Relaxed structures from a DFT study of La on Al's site in a stack of amorphous Al2O3 between TaN(001) electrodes with 4.8 more O per nm²

They can include metastable forms and reference structures, such as a clean host or a free molecule. Learned potentials proposed many of the starting structures, and made any amorphous part.

A periodic cell (Al73LaN65O123Ta65), relaxed in r2SCAN:
327
Lattice="11.2093 0 0 0 11.2093 0 0.498 0.6534 28.3626" pbc="T T T"
N 5.524 7.947 0.027
N 3.1 9.638 0.036
N 0.645 0.179 0.085
Ta 2.844 0.556 0.115
N 9.162 1.974 0.137
N 2.332 2.792 0.117
N 6.629 3.685 0.097
N 10.8 4.547 0.088
N 3.876 5.382 0.083
N 8.261 6.17 0.054
Ta 7.699 8.379 0.127
N 9.899 8.852 0.057
Ta 0.95 9.163 0.114
Ta 5.262 10.151 0.119
N 7.474 10.617 0.124
Ta 9.674 11 0.218
N 4.542 3.137 2.046
N 5.932 5.835 2.004
Ta 1.278 7.224 2.015
Ta 4.869 0.932 2.145
N 0.284 2.35 2.11
N 1.708 5.056 2.096
Ta 0.354 0.225 2.212
N 2.624 0.696 2.244
N 7.041 1.54 2.214
Ta 8.112 6.246 2.248
N 3.511 7.501 2.248
Ta 5.786 7.946 2.168
Ta 10.111 8.902 2.205
Ta 3.043 9.654 2.225
Ta 7.211 10.483 2.241
Ta 9.29 1.925 2.313
Ta 2.382 2.932 2.306
Ta 6.542 3.817 2.29
N 8.705 4.09 2.263
Ta 10.889 4.391 2.293
Ta 3.851 5.269 2.275
N 10.348 6.658 2.263
N 7.988 8.425 2.369
N 0.969 9.377 2.424
N 5.114 9.963 2.441
N 9.383 10.96 2.403
Ta 2.693 0.753 4.328
Ta 11.19 2.312 4.32
Ta 4.263 3.239 4.268
Ta 1.849 4.871 4.328
Ta 6.187 5.768 4.267
N 1.382 7.007 4.267
N 6.438 3.52 4.433
N 10.775 4.524 4.423
N 5.574 7.886 4.411
N 9.986 8.871 4.444
N 3.176 9.842 4.419
N 7.564 10.495 4.392
N 0.618 0.135 4.483
N 4.798 1.057 4.467
Ta 6.927 1.333 4.466
N 8.98 2.058 4.463
N 3.99 5.466 4.47
N 8.345 6.376 4.466
Ta 3.41 7.635 4.532
Ta 7.678 8.403 4.492
Ta 9.664 11.111 4.532
N 2.107 2.769 4.588
Ta 8.536 4.222 4.577
Ta 10.495 6.729 4.624
Ta 1.052 9.162 4.621
Ta 5.347 10.094 4.627
N 4.483 3.182 6.474
N 7.045 1.553 6.574
Ta 9.279 1.756 6.625
N 11.316 2.49 6.572
Ta 6.641 3.785 6.576
Ta 10.869 4.635 6.591
N 1.759 5.033 6.556
N 6 5.856 6.57
Ta 8.142 6.08 6.648
Ta 1.193 7.141 6.588
Ta 10.107 8.737 6.616
Ta 2.973 9.583 6.582
Ta 7.189 10.524 6.563
N 9.386 10.782 6.641
Ta 0.348 0.281 6.701
N 2.608 0.618 6.663
N 8.82 3.936 6.699
Ta 3.89 5.177 6.66
N 3.438 7.411 6.708
Ta 5.621 8.026 6.668
N 7.848 8.354 6.713
Ta 4.836 1.136 6.825
Ta 2.262 2.851 6.787
N 0.897 9.363 6.849
N 5.027 10.166 6.843
N 10.236 6.65 6.856
Ta 6.808 1.451 8.746
N 9.091 1.889 8.74
N 10.818 4.508 8.743
N 7.327 10.543 8.73
Ta 9.668 11.038 8.748
Ta 4.33 3.169 8.777
N 6.458 3.624 8.804
Ta 1.775 4.766 8.782
N 4.04 5.343 8.782
N 1.334 7.023 8.764
N 9.938 8.816 8.805
N 3.005 9.633 8.785
Ta 11.318 2.375 8.919
Ta 8.579 4.055 8.856
N 8.145 6.231 8.869
Ta 3.551 7.532 8.917
N 0.491 11.354 8.917
Ta 2.474 0.697 8.951
N 4.675 0.928 9.005
N 2.212 2.739 9.03
N 5.674 7.77 8.955
Ta 7.686 8.428 9.01
Ta 5.202 9.937 8.97
Ta 10.439 6.712 9.056
Ta 0.885 9.109 9.132
Ta 6.136 5.61 9.395
O 8.76 3.897 10.726
O 3.405 7.299 10.739
O 6.608 1.32 10.765
O 11.227 2.324 10.812
O 7.972 8.748 10.831
O 2.754 0.675 10.892
O 4.225 2.95 10.86
O 1.796 4.855 10.875
O 10.549 6.429 10.908
O 0.853 9.193 10.927
O 4.977 10.232 10.936
O 9.683 11.123 10.859
Al 4.693 1.072 10.98
O 6.149 5.306 11.181
Al 10.646 1.058 11.848
Al 2.884 3.705 11.759
Al 8.89 9.853 11.822
Al 0.663 5.844 11.877
Al 7.71 1.553 12.113
Al 9.616 3.857 12.231
Al 3.294 6.79 12.394
Al 4.281 9.59 12.439
O 9.365 2.107 12.601
Al 2.462 0.685 12.746
O 1.531 7.191 12.688
Al 0.944 9.076 12.718
O 4.422 0.944 12.751
Al 6.707 4.622 12.757
O 3.46 5.058 12.844
O 10.175 9.169 12.808
O 2.607 9.931 12.779
O 7.914 11.079 12.764
O 2.094 2.596 12.892
O 6.629 2.788 12.872
O 11.195 4.492 12.88
O 4.545 7.866 12.952
O 0.59 11.496 12.966
O 8.453 4.843 13.12
O 7.067 7.071 13.196
Al 5.451 1.875 13.858
Al 6.059 8.282 13.934
Al 8.44 6.39 13.97
O 5.172 9.91 14.012
Al 0.797 3.505 14.206
O 5.734 4.855 14.22
Al 3.976 4.523 14.504
O 10.012 7.068 14.462
Al 9.957 8.969 14.58
O 7.897 9.119 14.56
O 0.625 9.236 14.639
Al 7.956 10.97 14.552
O 2.693 0.384 14.752
O 6.623 0.955 14.829
O 4.26 2.72 14.812
O 9.759 11.055 14.921
Al 0.439 11.432 14.854
O 0.792 1.971 15.04
O 2.263 4.096 15.137
Al 3.893 10.332 15.22
O 10.667 4.184 15.444
Al 2.625 2.116 15.466
O 7.794 6.039 15.536
Al 10.838 5.936 15.59
Al 6.014 5.954 15.594
O 4.042 6.067 15.609
O 1.296 6.497 15.729
O 5.881 7.844 15.715
O 3.148 8.806 15.831
Al 1.457 8.297 15.927
Al 7.655 8.836 16.35
O 9.666 9.089 16.44
O 7.688 10.664 16.546
Al 6.318 0.621 16.569
Al 2.511 5.292 16.598
O 4.801 10.926 16.641
Al 4.275 7.714 16.742
O 0.42 11.088 16.654
Al 9.789 3.397 16.824
Al 9.781 11.028 16.89
O 8.158 3.97 16.978
O 9.689 1.678 17.128
O 10.03 6.178 17.126
O 2.537 1.796 17.216
O 3.887 4.157 17.278
O 6.078 5.415 17.303
Al 8.19 5.782 17.305
O 6.323 1.995 17.485
O 7.995 7.61 17.518
O 0.745 8.258 17.556
O 1.486 4.27 17.736
Al 10.128 7.872 17.672
Al 6.577 3.636 17.755
Al 1.559 0.435 17.903
O 3.099 6.705 17.874
O 4.941 8.641 18.096
Al 4.315 10.273 18.314
Al 2.915 3.148 18.378
O 2.6 10.37 18.376
O 10.213 3.703 18.631
Al 4.529 5.226 18.572
O 9.72 11.064 18.758
Al 10.031 1.672 18.911
Al 1.789 7.559 18.855
Al 0.453 4.652 19.047
O 8.108 5.419 19.116
O 0.572 1.343 19.194
O 5.712 3.809 19.291
O 9.803 8.257 19.327
O 0.532 6.356 19.414
O 7.432 9.782 19.379
La 6.984 7.618 19.597
O 3.247 4.496 19.681
O 5.061 11.159 19.658
O 3.041 1.916 19.846
O 5.267 6.267 19.786
Al 9.132 9.923 19.984
Al 8.888 4.26 20.192
O 9.14 2.375 20.373
O 1.571 8.341 20.449
Al 1.427 2.023 20.562
O 0.947 3.76 20.565
Al 11.018 7.73 20.567
Al 6.524 10.662 20.64
Al 5.946 4.863 20.652
Al 4.323 1.116 20.949
O 8.221 11.028 21.218
O 9.972 5.225 21.279
Al 3.297 4.227 21.404
O 7.423 4.328 21.404
O 10.11 9.198 21.401
O 5.984 9.143 21.724
O 5.912 0.726 21.789
Al 8.761 1.349 21.763
O 7.979 7.147 21.848
O 4.705 5.195 21.894
Al 0.48 4.91 21.958
O 3.534 11.003 21.956
O 4.064 2.713 22.055
O 11.595 6.867 22.094
O 1.403 1.431 22.199
Al 1.714 8.161 22.339
O 3.538 8.121 22.545
O 10.195 0.674 22.58
O 2.192 5.005 22.581
Al 9.213 6.211 22.634
Al 4.52 9.696 22.688
O 1.099 9.847 22.697
Al 10.552 10.14 22.763
Al 4.324 6.558 22.938
Al 6.938 8.074 22.879
O 7.714 2.127 22.956
O 11.119 3.583 23.017
Al 2.145 11.211 23.031
Al 7.446 3.85 23.099
Al 11.221 1.889 23.372
Al 6.505 0.798 23.472
O 8.779 4.811 23.692
O 5.868 6.937 23.669
Al 4.503 3.024 23.78
O 5.955 4.1 23.988
O 9.818 7.218 23.986
O 5.616 10.316 24.006
O 7.792 8.85 24.144
O 1.591 7.819 24.323
O 5.111 1.505 24.37
O 3.84 5.768 24.427
O 3.169 10.335 24.381
O 2.87 3.22 24.547
Al 2.259 4.953 24.549
O 10.333 9.836 24.504
O 1.08 0.846 24.569
Al 10.201 4.12 24.607
O 9.97 2.34 24.677
O 0.439 5.271 24.661
O 7.768 11.467 24.667
Al 11.344 6.969 24.85
Al 5.507 5.524 25.093
Al 9.246 8.481 25.166
Al 6.994 9.976 25.306
Al 4.495 11.302 25.306
Al 2.494 8.949 25.352
Al 8.854 1.328 25.542
Al 2.092 2.037 25.589
Al 11.313 10.82 25.592
O 4.985 4.208 26.349
O 9.496 4.601 26.253
O 2.255 5.387 26.345
O 6.484 6.382 26.306
O 10.591 7.64 26.307
O 3.801 8.326 26.311
O 3.313 1.061 26.36
O 1.343 9.874 26.365
O 5.736 10.683 26.439
O 7.721 2.233 26.491
O 0.861 2.871 26.457
O 8.194 9.187 26.468
O 10.084 11.647 26.497
Ta 9.277 4.689 28.031
Ta 4.909 3.914 28.136
Ta 2.248 5.558 28.129
Ta 6.672 6.534 28.141
N 1.786 7.656 28.136
Ta 3.854 8.179 28.213
N 5.377 1.782 28.26
Ta 7.411 2.136 28.313
Ta 0.56 3.001 28.317
Ta 10.917 7.48 28.355

A periodic cell (Al73LaN65O123Ta65), relaxed in r2SCAN:
327
Lattice="11.2093 0 0 0 11.2093 0 0.498 0.6534 28.3626" pbc="T T T"
N 5.535 7.964 0.028
N 3.112 9.654 0.041
N 0.656 0.189 0.083
Ta 2.854 0.573 0.116
N 9.17 1.985 0.138
N 2.342 2.803 0.11
N 6.635 3.698 0.097
N 10.812 4.556 0.091
N 3.886 5.394 0.079
N 8.276 6.183 0.054
Ta 7.713 8.389 0.129
N 9.913 8.868 0.052
Ta 0.962 9.176 0.112
Ta 5.27 10.169 0.126
N 7.483 10.63 0.123
Ta 9.684 11.01 0.219
N 4.551 3.143 2.044
N 5.938 5.846 2.009
Ta 1.287 7.226 2.009
Ta 4.875 0.935 2.142
N 0.291 2.356 2.112
N 1.719 5.059 2.087
Ta 0.357 0.231 2.209
N 2.632 0.695 2.244
N 7.046 1.542 2.214
Ta 8.119 6.24 2.249
N 3.52 7.5 2.24
Ta 5.795 7.957 2.166
Ta 10.117 8.895 2.201
Ta 3.042 9.644 2.23
Ta 7.221 10.478 2.241
Ta 9.296 1.921 2.312
Ta 2.392 2.933 2.301
Ta 6.55 3.821 2.287
N 8.716 4.088 2.26
Ta 10.903 4.396 2.292
Ta 3.859 5.268 2.269
N 10.357 6.656 2.264
N 7.998 8.418 2.367
N 0.968 9.38 2.419
N 5.117 9.968 2.44
N 9.391 10.954 2.404
Ta 2.698 0.74 4.329
Ta 11.191 2.298 4.318
Ta 4.266 3.225 4.269
Ta 1.849 4.859 4.316
Ta 6.188 5.755 4.264
N 1.385 6.996 4.258
N 6.441 3.507 4.429
N 10.778 4.513 4.421
N 5.575 7.873 4.405
N 9.989 8.861 4.439
N 3.181 9.829 4.417
N 7.567 10.486 4.391
N 0.621 0.124 4.477
N 4.804 1.042 4.459
Ta 6.932 1.325 4.461
N 8.983 2.047 4.459
N 3.992 5.453 4.465
N 8.348 6.363 4.461
Ta 3.412 7.622 4.523
Ta 7.681 8.392 4.487
Ta 9.666 11.099 4.535
N 2.105 2.755 4.575
Ta 8.538 4.207 4.576
Ta 10.498 6.721 4.618
Ta 1.054 9.151 4.613
Ta 5.352 10.08 4.625
N 4.487 3.15 6.471
N 1.765 5.018 6.538
N 7.051 1.537 6.567
Ta 9.28 1.733 6.618
N 11.318 2.466 6.56
Ta 6.641 3.762 6.571
Ta 10.883 4.599 6.591
N 5.997 5.828 6.567
Ta 8.14 6.055 6.64
Ta 1.193 7.121 6.578
Ta 10.104 8.703 6.61
Ta 2.959 9.561 6.573
Ta 7.189 10.51 6.563
N 9.391 10.756 6.644
Ta 0.35 0.259 6.695
N 2.612 0.596 6.653
N 8.822 3.914 6.697
Ta 3.886 5.148 6.656
N 3.441 7.391 6.702
Ta 5.627 7.995 6.661
N 7.847 8.331 6.707
Ta 4.846 1.097 6.811
Ta 2.262 2.837 6.772
N 10.239 6.612 6.847
N 0.887 9.338 6.843
N 5.024 10.124 6.836
Ta 6.807 1.415 8.735
N 9.086 1.853 8.736
N 10.806 4.467 8.739
N 7.324 10.504 8.722
Ta 9.662 11.007 8.748
Ta 4.336 3.13 8.765
N 6.459 3.589 8.797
Ta 1.758 4.737 8.765
N 4.037 5.306 8.776
N 1.329 6.989 8.754
N 9.941 8.782 8.793
N 2.999 9.595 8.775
Ta 2.47 0.656 8.934
Ta 11.312 2.329 8.908
Ta 8.579 4.02 8.853
N 8.145 6.191 8.861
Ta 3.546 7.491 8.917
N 0.486 11.309 8.913
N 4.675 0.887 8.988
N 2.21 2.703 9.008
Ta 10.432 6.674 9.046
N 5.672 7.73 8.951
Ta 7.691 8.386 8.995
Ta 5.203 9.895 8.957
Ta 0.883 9.071 9.127
Ta 6.129 5.574 9.389
O 8.74 3.841 10.726
O 3.384 7.242 10.73
O 6.616 1.251 10.753
O 11.236 2.261 10.794
O 4.226 2.889 10.845
O 1.731 4.795 10.844
O 8 8.7 10.803
O 2.755 0.625 10.868
O 10.524 6.388 10.896
O 0.84 9.157 10.922
O 4.971 10.179 10.919
O 9.658 11.087 10.869
Al 4.694 1.016 10.965
O 6.154 5.246 11.171
Al 2.829 3.622 11.69
Al 10.65 1.016 11.848
Al 8.9 9.777 11.833
Al 0.626 5.793 11.874
Al 7.74 1.44 12.09
Al 9.569 3.835 12.247
Al 3.248 6.721 12.389
Al 4.265 9.558 12.427
O 9.366 2.066 12.597
Al 2.45 0.643 12.72
O 4.426 0.854 12.737
Al 6.694 4.449 12.698
O 3.412 4.97 12.743
O 1.495 7.141 12.682
Al 0.925 9.06 12.714
O 2.087 2.512 12.846
O 10.186 9.139 12.838
O 2.594 9.911 12.769
O 7.938 10.994 12.793
O 6.658 2.645 12.881
O 11.16 4.437 12.878
O 4.448 7.834 12.961
O 0.585 11.435 12.958
O 8.39 4.86 13.078
O 7.06 7.288 13.184
Al 5.468 1.749 13.867
Al 8.323 6.422 13.947
Al 5.877 8.204 14.025
O 5.15 9.874 14.02
O 5.721 4.77 14.105
Al 0.728 3.461 14.234
Al 3.943 4.387 14.364
O 9.955 7.014 14.394
Al 9.978 8.882 14.624
O 0.638 9.223 14.646
Al 8.039 10.911 14.574
O 2.681 0.347 14.783
O 4.259 2.622 14.773
O 8.047 9.109 14.764
O 6.644 0.825 14.862
Al 0.465 11.369 14.86
O 0.77 1.913 15.026
O 9.813 11.042 14.986
O 2.224 3.988 15.104
Al 3.893 10.314 15.212
O 10.632 4.172 15.443
O 3.945 5.829 15.379
Al 2.605 2.103 15.459
Al 5.852 5.863 15.548
O 7.657 6.022 15.485
Al 10.756 5.931 15.55
O 5.592 7.714 15.725
O 1.211 6.493 15.767
O 3.128 8.826 15.82
Al 1.475 8.257 15.899
Al 2.591 5.245 16.532
Al 6.405 0.55 16.607
Al 8.073 8.915 16.555
O 9.874 8.918 16.567
O 7.877 10.723 16.678
O 4.846 10.841 16.687
O 0.436 11.117 16.699
Al 4.202 7.795 16.844
Al 9.742 3.494 16.861
Al 9.822 11.145 16.939
O 8.097 3.981 17.021
O 9.732 1.773 17.15
O 9.906 6.215 17.053
O 2.545 1.804 17.23
O 6.035 5.332 17.245
O 3.953 4.032 17.269
Al 8.029 5.836 17.274
O 6.281 1.934 17.483
O 7.604 7.612 17.515
O 1.06 8.405 17.617
Al 6.48 3.592 17.721
O 1.524 4.311 17.747
O 3.346 6.512 17.682
Al 1.432 0.634 17.935
Al 10.601 7.646 17.891
Al 2.936 3.198 18.406
O 4.098 8.799 18.37
Al 4.23 10.577 18.359
Al 4.518 5.304 18.472
O 2.468 10.611 18.613
O 10.211 3.797 18.651
O 9.755 11.199 18.802
Al 10.01 1.821 18.944
Al 2.281 8.821 18.859
Al 0.457 4.798 19.006
O 8.13 5.512 19.121
O 0.547 1.518 19.234
O 11.371 6.5 19.24
O 5.761 3.777 19.317
O 9.81 8.416 19.255
O 7.404 9.849 19.365
O 5.389 6.332 19.647
O 3.307 4.556 19.675
La 7.17 7.636 19.743
O 5.067 11.305 19.683
O 3.034 1.994 19.882
Al 9.141 10.018 19.957
Al 8.907 4.365 20.204
O 9.139 2.48 20.411
O 1.585 8.535 20.437
O 0.953 3.925 20.549
Al 11.078 7.812 20.497
Al 1.425 2.183 20.596
Al 5.97 4.932 20.576
Al 6.53 10.732 20.656
Al 4.341 1.25 21.004
O 8.227 11.106 21.201
Al 3.352 4.347 21.397
O 7.429 4.438 21.413
O 9.966 5.307 21.355
O 10.109 9.25 21.384
O 5.99 9.22 21.742
O 5.923 0.788 21.819
Al 8.767 1.422 21.772
O 4.744 5.354 21.833
Al 0.496 4.997 21.98
O 0.513 6.935 21.996
O 7.963 7.201 21.957
O 3.543 11.096 21.965
O 4.105 2.824 22.072
O 1.41 1.522 22.205
Al 1.736 8.251 22.337
O 3.551 8.206 22.539
O 10.2 0.729 22.581
O 2.22 5.034 22.601
Al 9.189 6.244 22.691
Al 4.522 9.784 22.715
O 1.104 9.925 22.703
Al 10.55 10.189 22.754
Al 4.331 6.64 22.949
Al 6.914 8.161 22.936
O 7.72 2.197 22.969
O 11.121 3.637 23.012
Al 2.145 11.291 23.035
Al 7.437 3.921 23.091
Al 11.226 1.945 23.376
Al 6.527 0.863 23.495
O 8.762 4.857 23.745
O 5.841 7.041 23.731
Al 4.516 3.087 23.811
O 5.95 4.178 23.981
O 9.879 7.28 23.961
O 5.646 10.376 24.02
O 7.824 8.913 24.164
O 1.61 7.88 24.314
O 5.128 1.563 24.388
O 3.845 5.811 24.421
O 3.199 10.381 24.371
Al 2.271 4.986 24.541
O 10.35 9.884 24.501
O 1.099 0.89 24.565
O 2.879 3.254 24.56
Al 10.21 4.164 24.611
O 0.452 5.322 24.641
O 9.991 2.385 24.685
O 7.794 11.521 24.675
Al 11.379 7.018 24.859
Al 5.505 5.586 25.102
Al 9.279 8.527 25.168
Al 2.52 8.996 25.347
Al 7.027 10.032 25.328
Al 4.518 11.35 25.315
Al 8.879 1.376 25.553
Al 2.104 2.073 25.6
Al 11.334 10.86 25.588
O 4.989 4.237 26.341
O 9.522 4.629 26.265
O 2.258 5.41 26.339
O 6.502 6.408 26.317
O 10.603 7.673 26.304
O 3.816 8.354 26.306
O 3.324 1.089 26.362
O 1.363 9.911 26.36
O 5.753 10.72 26.446
O 7.734 2.266 26.498
O 0.865 2.896 26.46
O 8.222 9.223 26.477
O 10.104 11.681 26.497
Ta 9.289 4.705 28.041
Ta 4.919 3.927 28.128
Ta 2.254 5.573 28.126
N 1.796 7.67 28.129
Ta 6.686 6.549 28.152
Ta 3.864 8.19 28.21
N 5.386 1.798 28.257
Ta 7.42 2.147 28.319
Ta 0.566 3.009 28.322
Ta 10.927 7.494 28.359

A periodic cell (Al73LaN65O123Ta65), relaxed in r2SCAN:
327
Lattice="11.2093 0 0 0 11.2093 0 0.498 0.6534 28.3626" pbc="T T T"
N 8.282 6.165 0.047
N 5.533 7.955 0.026
N 9.911 8.851 0.043
N 3.107 9.644 0.031
N 0.649 0.177 0.08
Ta 2.845 0.567 0.111
N 9.166 1.974 0.137
N 2.338 2.8 0.098
N 6.637 3.688 0.092
N 10.817 4.546 0.08
N 3.884 5.38 0.071
Ta 7.713 8.376 0.127
Ta 0.961 9.161 0.113
Ta 5.266 10.159 0.125
N 7.482 10.618 0.104
Ta 9.678 11.001 0.22
N 4.551 3.137 2.035
N 5.938 5.835 2.006
Ta 1.289 7.21 2
Ta 4.869 0.928 2.132
N 0.292 2.34 2.113
N 1.72 5.047 2.074
Ta 0.357 0.21 2.209
N 2.625 0.688 2.237
N 7.043 1.523 2.215
Ta 8.123 6.233 2.238
N 3.522 7.493 2.239
Ta 5.798 7.947 2.161
Ta 10.115 8.894 2.196
Ta 3.058 9.646 2.22
Ta 7.227 10.454 2.22
Ta 9.296 1.913 2.307
Ta 2.389 2.925 2.294
Ta 6.555 3.809 2.282
N 8.717 4.078 2.254
Ta 10.903 4.386 2.285
Ta 3.859 5.259 2.264
N 10.359 6.65 2.25
N 8.002 8.402 2.372
N 0.98 9.363 2.415
N 5.131 9.966 2.449
N 9.386 10.948 2.405
Ta 2.706 0.734 4.322
Ta 11.192 2.287 4.314
Ta 4.267 3.211 4.265
Ta 1.854 4.852 4.312
Ta 6.194 5.744 4.257
N 1.391 6.988 4.252
N 6.443 3.497 4.425
N 10.781 4.504 4.413
N 5.58 7.859 4.39
N 9.993 8.853 4.435
N 3.179 9.821 4.412
N 7.553 10.476 4.381
N 0.623 0.115 4.474
N 4.814 1.029 4.45
Ta 6.941 1.318 4.47
N 8.989 2.04 4.457
N 3.996 5.443 4.46
N 8.352 6.353 4.455
Ta 3.42 7.613 4.524
Ta 7.684 8.383 4.498
Ta 9.662 11.086 4.531
N 2.106 2.747 4.571
Ta 8.54 4.2 4.571
Ta 10.503 6.714 4.614
Ta 1.058 9.14 4.611
Ta 5.346 10.063 4.64
N 4.494 3.138 6.464
N 1.768 5.009 6.537
N 2.62 0.588 6.647
N 7.061 1.537 6.569
Ta 9.286 1.727 6.619
N 11.322 2.459 6.559
Ta 6.645 3.757 6.566
Ta 10.884 4.596 6.581
N 6.002 5.821 6.563
Ta 8.147 6.054 6.637
Ta 1.2 7.113 6.574
Ta 5.634 7.982 6.639
Ta 10.11 8.699 6.607
Ta 2.969 9.556 6.571
Ta 7.193 10.51 6.566
N 9.394 10.75 6.642
Ta 0.354 0.252 6.69
N 8.825 3.91 6.694
Ta 3.892 5.139 6.651
N 3.448 7.384 6.702
N 7.85 8.33 6.713
Ta 4.856 1.082 6.803
Ta 2.269 2.829 6.768
N 10.246 6.609 6.846
N 0.895 9.33 6.84
N 5.034 10.103 6.867
Ta 6.819 1.409 8.733
N 9.096 1.853 8.737
N 10.815 4.464 8.731
N 7.333 10.503 8.728
Ta 9.671 11.004 8.749
Ta 4.34 3.128 8.759
N 6.465 3.586 8.791
Ta 1.765 4.73 8.766
N 4.043 5.3 8.771
N 1.333 6.984 8.752
N 9.947 8.776 8.792
N 3.01 9.587 8.775
Ta 2.482 0.652 8.93
Ta 11.321 2.327 8.91
Ta 8.585 4.02 8.853
N 8.15 6.191 8.861
Ta 3.542 7.482 8.917
N 5.672 7.733 8.933
N 0.496 11.307 8.909
N 4.688 0.888 8.986
N 2.218 2.698 9.006
Ta 10.439 6.668 9.049
Ta 7.698 8.387 9.003
Ta 5.216 9.897 8.981
Ta 0.89 9.068 9.125
Ta 6.138 5.567 9.39
O 8.751 3.854 10.727
O 3.39 7.222 10.725
O 6.625 1.259 10.754
O 11.245 2.262 10.793
O 4.24 2.895 10.838
O 1.728 4.787 10.845
O 8.006 8.703 10.811
O 2.777 0.625 10.859
O 10.533 6.377 10.897
O 0.848 9.152 10.918
O 4.983 10.18 10.928
O 9.666 11.092 10.871
Al 4.705 1.033 10.969
O 6.162 5.241 11.174
Al 2.838 3.621 11.687
Al 8.906 9.787 11.839
Al 10.653 1.026 11.855
Al 0.634 5.787 11.885
Al 7.741 1.448 12.096
Al 9.565 3.849 12.256
Al 3.252 6.73 12.392
Al 4.266 9.603 12.453
O 9.366 2.079 12.597
Al 2.452 0.655 12.708
O 4.444 0.841 12.743
Al 6.687 4.444 12.707
O 3.417 4.976 12.735
O 1.499 7.143 12.682
Al 0.935 9.066 12.712
O 2.132 2.496 12.833
O 10.198 9.139 12.83
O 2.587 9.93 12.759
O 7.949 11.008 12.803
O 6.653 2.639 12.897
O 11.157 4.44 12.902
O 4.434 7.863 12.956
O 0.593 11.447 12.954
O 8.38 4.864 13.092
O 7.034 7.29 13.214
Al 5.474 1.733 13.898
Al 8.301 6.423 13.971
Al 5.846 8.216 14.035
O 5.136 9.889 14.049
O 5.718 4.769 14.113
Al 0.675 3.502 14.305
Al 3.936 4.383 14.354
O 9.935 7.016 14.409
Al 9.994 8.885 14.612
O 0.646 9.229 14.645
Al 8.063 10.939 14.588
O 8.072 9.13 14.746
O 2.663 0.346 14.809
O 4.254 2.624 14.782
O 6.662 0.835 14.905
Al 0.518 11.374 14.86
O 0.765 1.931 15.022
O 9.852 11.057 14.981
O 2.211 4.003 15.112
Al 3.894 10.328 15.272
O 3.931 5.823 15.365
Al 2.597 2.116 15.473
O 10.577 4.193 15.485
Al 5.831 5.881 15.545
O 7.645 6.032 15.517
Al 10.703 5.955 15.601
O 5.577 7.724 15.732
O 1.162 6.512 15.803
O 3.116 8.826 15.828
Al 1.46 8.276 15.926
Al 2.585 5.257 16.529
Al 8.091 8.927 16.519
O 9.894 8.894 16.552
Al 6.432 0.522 16.672
O 7.949 10.738 16.67
O 4.876 10.826 16.698
O 0.474 11.145 16.71
Al 9.652 3.531 16.894
Al 4.184 7.799 16.858
Al 9.862 11.181 16.899
O 8.014 4.007 17.113
O 9.847 6.215 17.112
O 9.717 1.802 17.156
O 2.541 1.867 17.246
O 4.001 4.032 17.318
O 6.005 5.399 17.254
Al 7.935 5.857 17.339
O 6.294 1.923 17.535
O 7.623 7.664 17.536
O 1.042 8.45 17.646
Al 6.322 3.604 17.711
O 1.514 4.329 17.74
O 3.32 6.504 17.657
Al 10.586 7.67 17.891
Al 1.522 0.627 17.952
Al 2.922 3.249 18.443
O 4.065 8.738 18.393
Al 4.493 5.369 18.527
Al 4.538 10.47 18.464
O 2.595 10.642 18.609
O 10.154 3.846 18.681
O 9.798 11.175 18.764
Al 10.027 1.825 18.93
Al 2.295 8.906 18.857
O 6.394 10.018 18.918
Al 0.447 4.82 18.997
O 0.554 1.512 19.229
O 11.352 6.524 19.218
O 5.696 3.897 19.337
O 7.955 5.548 19.267
O 9.778 8.441 19.279
O 5.432 6.483 19.592
O 3.239 4.685 19.684
La 7.048 7.933 19.686
O 4.855 11.589 19.775
O 2.983 2.175 19.986
Al 9.49 10.036 20.021
Al 8.932 4.362 20.209
O 9.113 2.405 20.383
Al 6.246 5.115 20.441
O 1.583 8.568 20.432
O 0.849 3.948 20.527
Al 11.137 7.748 20.514
Al 6.337 10.845 20.519
Al 1.361 2.241 20.612
O 8.153 10.942 20.848
Al 4.294 1.385 21.1
O 9.978 5.365 21.347
Al 3.509 4.394 21.373
O 7.502 4.362 21.424
O 10.213 9.22 21.433
Al 8.616 1.286 21.656
O 5.958 9.282 21.715
O 6.008 0.822 21.832
O 4.894 5.435 21.752
O 7.894 7.212 21.886
Al 0.521 4.992 21.988
O 0.598 6.916 21.993
O 4.18 2.89 22.148
O 3.569 11.203 22.076
O 1.316 1.485 22.184
Al 1.776 8.256 22.336
O 10.077 0.636 22.513
O 3.579 8.222 22.537
O 2.275 4.987 22.556
Al 9.114 6.24 22.657
Al 4.51 9.819 22.745
O 1.141 9.924 22.734
Al 10.597 10.154 22.82
Al 4.397 6.65 22.909
Al 6.903 8.206 22.905
O 7.757 2.139 22.964
O 11.099 3.612 22.98
Al 7.464 3.865 23.087
Al 2.128 11.322 23.078
Al 11.12 1.905 23.313
Al 6.523 0.865 23.541
O 8.759 4.855 23.739
O 5.859 7.096 23.756
Al 4.544 3.124 23.895
O 9.872 7.282 23.905
O 6.004 4.181 24.001
O 5.653 10.383 24.028
O 7.852 8.945 24.117
O 1.622 7.867 24.309
O 5.137 1.572 24.43
O 3.889 5.773 24.361
O 3.206 10.367 24.401
Al 2.293 4.983 24.495
O 10.367 9.863 24.539
O 1.065 0.879 24.552
O 2.874 3.248 24.573
Al 10.216 4.15 24.58
O 0.466 5.312 24.573
O 9.966 2.364 24.656
O 7.792 11.509 24.705
Al 11.375 7.005 24.814
Al 5.538 5.599 25.091
Al 9.273 8.5 25.159
Al 7.025 10.014 25.329
Al 4.508 11.35 25.337
Al 2.526 8.975 25.357
Al 8.874 1.373 25.567
Al 2.072 2.075 25.591
Al 11.341 10.854 25.619
O 9.546 4.61 26.246
O 4.984 4.23 26.321
O 2.264 5.422 26.301
O 6.52 6.402 26.319
O 10.596 7.633 26.275
O 3.824 8.324 26.306
O 3.295 1.09 26.358
O 1.37 9.894 26.366
O 5.748 10.703 26.449
O 7.732 2.275 26.499
O 0.836 2.891 26.458
O 8.205 9.177 26.461
O 10.104 11.684 26.502
Ta 9.293 4.69 28.02
Ta 4.919 3.92 28.112
Ta 2.255 5.568 28.093
N 1.798 7.661 28.118
N 5.378 1.789 28.244
Ta 6.692 6.536 28.158
Ta 3.869 8.176 28.21
Ta 7.414 2.136 28.321
Ta 0.563 2.999 28.325
Ta 10.93 7.476 28.347
